Relaxed crystal structures

GaAlSbAs (I212121), relaxed in r2SCAN+rVV10:
{"group": "I2_12_12_1", "cell": {"a": 5.899, "b": 5.898, "c": 11.749}, "sites": [["Al", "4a", 0.2225, 0, 0.25], ["Ga", "4b", 0.25, 0.4764, 0], ["As", "4c", 0, 0.25, 0.1245], ["Sb", "4c", 0, 0.25, 0.6254]]}

LiHfPtGa (F-43m), relaxed in r2SCAN+rVV10:
{"group": "F-43m", "cell": {"a": 6.251}, "sites": [["Hf", "4a", 0, 0, 0], ["Ga", "4b", 0.5, 0.5, 0.5], ["Pt", "4c", 0.25, 0.25, 0.25], ["Li", "4d", 0.75, 0.75, 0.75]]}

BaGaAsO (Cmcm), relaxed in r2SCAN+rVV10:
{"group": "Cmcm", "cell": {"a": 4.094, "b": 13.246, "c": 6.153}, "sites": [["Ba", "4c", 0, 0.3894, 0.25], ["Ga", "4c", 0, 0.0918, 0.25], ["As", "4c", 0, 0.689, 0.25], ["O", "4a", 0, 0, 0]]}

BaGaSbO (P63mc), relaxed in r2SCAN+rVV10:
{"group": "P6_3mc", "cell": {"a": 4.32, "c": 12.707}, "sites": [["Ba", "2b", "1/3", "2/3", 0], ["Ga", "2a", 0, 0, 0.2052], ["Sb", "2b", "1/3", "2/3", 0.2837], ["O", "2a", 0, 0, 0.0588]]}

SrGaSbO (P63mc), relaxed in r2SCAN+rVV10:
{"group": "P6_3mc", "cell": {"a": 4.201, "c": 12.231}, "sites": [["Sr", "2b", "1/3", "2/3", 0], ["Ga", "2a", 0, 0, 0.2022], ["Sb", "2b", "1/3", "2/3", 0.2873], ["O", "2a", 0, 0, 0.05]]}

CaGaSbO (R3m), relaxed in r2SCAN+rVV10:
{"group": "R3m", "cell": {"a": 4.087, "c": 17.718}, "sites": [["Ca", "3a", 0, 0, 0], ["Ga", "3a", 0, 0, 0.2006], ["Sb", "3a", 0, 0, 0.8058], ["O", "3a", 0, 0, 0.3058]]}

LaGaSiO (R3m), relaxed in r2SCAN+rVV10:
{"group": "R3m", "cell": {"a": 4.067, "c": 16.888}, "sites": [["La", "3a", 0, 0, 0], ["Ga", "3a", 0, 0, 0.186], ["Si", "3a", 0, 0, 0.8077], ["O", "3a", 0, 0, 0.304]]}

SrGaSbO (R3m), relaxed in r2SCAN+rVV10:
{"group": "R3m", "cell": {"a": 4.2, "c": 18.357}, "sites": [["Sr", "3a", 0, 0, 0], ["Ga", "3a", 0, 0, 0.1987], ["Sb", "3a", 0, 0, 0.808], ["O", "3a", 0, 0, 0.2999]]}

SrGaSbO (Pnma), relaxed in r2SCAN+rVV10:
{"group": "Pnma", "cell": {"a": 13.975, "b": 4.248, "c": 6.644}, "sites": [["Sr", "4c", 0.454, 0.75, 0.2048], ["Ga", "4c", 0.3091, 0.25, 0.8986], ["Sb", "4c", 0.3363, 0.75, 0.6577], ["O", "4c", 0.4202, 0.25, 0.0527]]}
